Relaxed crystal structures

Nb5Sn3 (I4/mcm), relaxed in r2SCAN:
{"group": "I4/mcm", "cell": {"a": 10.732, "c": 5.368}, "sites": [["Nb", "4b", 0, 0.5, 0.25], ["Nb", "16k", 0.0741, 0.2327, 0], ["Sn", "4a", 0, 0, 0.25], ["Sn", "8h", 0.1685, 0.6685, 0]]}

Zr2Nb3Sn3 (I4/m), relaxed in r2SCAN:
{"group": "I4/m", "cell": {"a": 10.952, "c": 5.472}, "sites": [["Nb", "4d", 0, 0.5, 0.25], ["Zr", "8h", 0.0783, 0.2309, 0], ["Nb", "8h", 0.4261, 0.7224, 0], ["Sn", "4e", 0, 0, 0.2503], ["Sn", "8h", 0.1659, 0.6622, 0]]}

Zr3Nb2Sn2Si (I4/m), relaxed in r2SCAN:
{"group": "I4/m", "cell": {"a": 10.964, "c": 5.283}, "sites": [["Zr", "4d", 0, 0.5, 0.25], ["Zr", "8h", 0.0742, 0.21, 0], ["Nb", "8h", 0.4292, 0.703, 0], ["Si", "4e", 0, 0, 0.2558], ["Sn", "8h", 0.1694, 0.6648, 0]]}

Zr3Nb2Sn3 (I4/m), relaxed in r2SCAN:
{"group": "I4/m", "cell": {"a": 11.066, "c": 5.517}, "sites": [["Zr", "4d", 0, 0.5, 0.25], ["Zr", "8h", 0.0781, 0.2269, 0], ["Nb", "8h", 0.4265, 0.7207, 0], ["Sn", "4e", 0, 0, 0.2506], ["Sn", "8h", 0.1693, 0.6644, 0]]}

Zr3Nb2Sn2As (I4/m), relaxed in r2SCAN:
{"group": "I4/m", "cell": {"a": 10.945, "c": 5.348}, "sites": [["Zr", "4d", 0, 0.5, 0.25], ["Zr", "8h", 0.0733, 0.2133, 0], ["Nb", "8h", 0.4294, 0.7081, 0], ["As", "4e", 0, 0, 0.2544], ["Sn", "8h", 0.1703, 0.666, 0]]}

Zr3Nb2PtSn2 (I4/m), relaxed in r2SCAN:
{"group": "I4/m", "cell": {"a": 11.053, "c": 5.322}, "sites": [["Zr", "4d", 0, 0.5, 0.25], ["Zr", "8h", 0.074, 0.2114, 0], ["Nb", "8h", 0.4253, 0.7148, 0], ["Pt", "4e", 0, 0, 0.2532], ["Sn", "8h", 0.1693, 0.6638, 0]]}

Zr3Nb2Sn2Si (Ima2), relaxed in r2SCAN:
{"group": "Ima2", "cell": {"a": 5.317, "b": 10.905, "c": 10.98}, "sites": [["Nb", "4a", 0, 0, 0.5], ["Nb", "4b", 0.25, 0.0711, 0.206], ["Zr", "4b", 0.25, 0.7886, 0.0763], ["Zr", "4b", 0.25, 0.9267, 0.7904], ["Zr", "4b", 0.25, 0.2129, 0.9228], ["Si", "4a", 0, 0, 0.0038], ["Sn", "4b", 0.25, 0.1652, 0.6615], ["Sn", "4b", 0.25, 0.8398, 0.3367]]}

Zr3Nb2Sn2As (P4/mmm), relaxed in r2SCAN:
{"group": "P4/mmm", "cell": {"a": 4.038, "c": 10.396}, "sites": [["Nb", "2f", 0, 0.5, 0], ["Sn", "2g", 0, 0, 0.2083], ["Zr", "2h", 0.5, 0.5, 0.2488], ["Zr", "1b", 0, 0, 0.5], ["As", "1d", 0.5, 0.5, 0.5]]}

ScZr2Nb2Sn2Si (Ima2), relaxed in r2SCAN:
{"group": "Ima2", "cell": {"a": 5.308, "b": 10.871, "c": 11.027}, "sites": [["Nb", "4a", 0, 0, 0.5], ["Nb", "4b", 0.25, 0.0712, 0.2116], ["Zr", "4b", 0.25, 0.7886, 0.0813], ["Sc", "4b", 0.25, 0.9256, 0.7958], ["Zr", "4b", 0.25, 0.2157, 0.9283], ["Si", "4a", 0, 0, 0.0093], ["Sn", "4b", 0.25, 0.1626, 0.6672], ["Sn", "4b", 0.25, 0.8384, 0.3404]]}

Zr3Nb2Sn2Ge (Ima2), relaxed in r2SCAN:
{"group": "Ima2", "cell": {"a": 5.373, "b": 10.914, "c": 10.989}, "sites": [["Nb", "4a", 0, 0, 0.5], ["Nb", "4b", 0.25, 0.0714, 0.2122], ["Zr", "4b", 0.25, 0.7854, 0.0772], ["Zr", "4b", 0.25, 0.9269, 0.7872], ["Zr", "4b", 0.25, 0.2164, 0.9222], ["Ge", "4a", 0, 0, 0.0043], ["Sn", "4b", 0.25, 0.1654, 0.6613], ["Sn", "4b", 0.25, 0.8391, 0.3375]]}

Zr3Nb2Sn2Si (Cmcm), relaxed in r2SCAN:
{"group": "Cmcm", "cell": {"a": 14.157, "b": 8.242, "c": 5.54}, "sites": [["Nb", "8e", 0.3449, 0, 0], ["Zr", "4c", 0, 0.2714, 0.25], ["Zr", "8g", 0.1152, 0.8696, 0.25], ["Si", "4c", 0, 0.6094, 0.25], ["Sn", "8g", 0.3, 0.6931, 0.25]]}

Zr3Nb2Sn2Si (Cmcm), relaxed in r2SCAN:
{"group": "Cmcm", "cell": {"a": 14.169, "b": 8.179, "c": 5.615}, "sites": [["Zr", "8e", 0.3474, 0, 0], ["Zr", "4c", 0, 0.2542, 0.25], ["Nb", "8g", 0.1053, 0.873, 0.25], ["Si", "4c", 0, 0.6147, 0.25], ["Sn", "8g", 0.3002, 0.6893, 0.25]]}

Zr3Nb2Sn2Si (P63/mmc), relaxed in r2SCAN:
{"group": "P6_3/mmc", "cell": {"a": 14.222, "c": 5.541}, "sites": [["Nb", "12i", 0.3452, 0, 0], ["Zr", "6h", 0.0813, 0.1626, 0.25], ["Zr", "6h", 0.4229, 0.8458, 0.25], ["Zr", "6h", 0.7452, 0.4904, 0.25], ["Si", "6h", 0.5381, 0.0762, 0.25], ["Sn", "6h", 0.2014, 0.4028, 0.25], ["Sn", "6h", 0.8655, 0.731, 0.25]]}

Zr3Nb2Sn2Si (Fmm2), relaxed in r2SCAN:
{"group": "Fmm2", "cell": {"a": 5.306, "b": 15.532, "c": 15.455}, "sites": [["Nb", "8d", 0.2518, 0, 0.25], ["Nb", "8c", 0, 0.1107, 0.0647], ["Zr", "8c", 0, 0.3196, 0.1414], ["Zr", "8c", 0, 0.3927, 0.9315], ["Zr", "8c", 0, 0.1824, 0.8559], ["Si", "8b", 0.25, 0.25, 0.0004], ["Sn", "8c", 0, 0.161, 0.247], ["Sn", "4a", 0, 0, 0.9146], ["Sn", "4a", 0, 0, 0.5861]]}
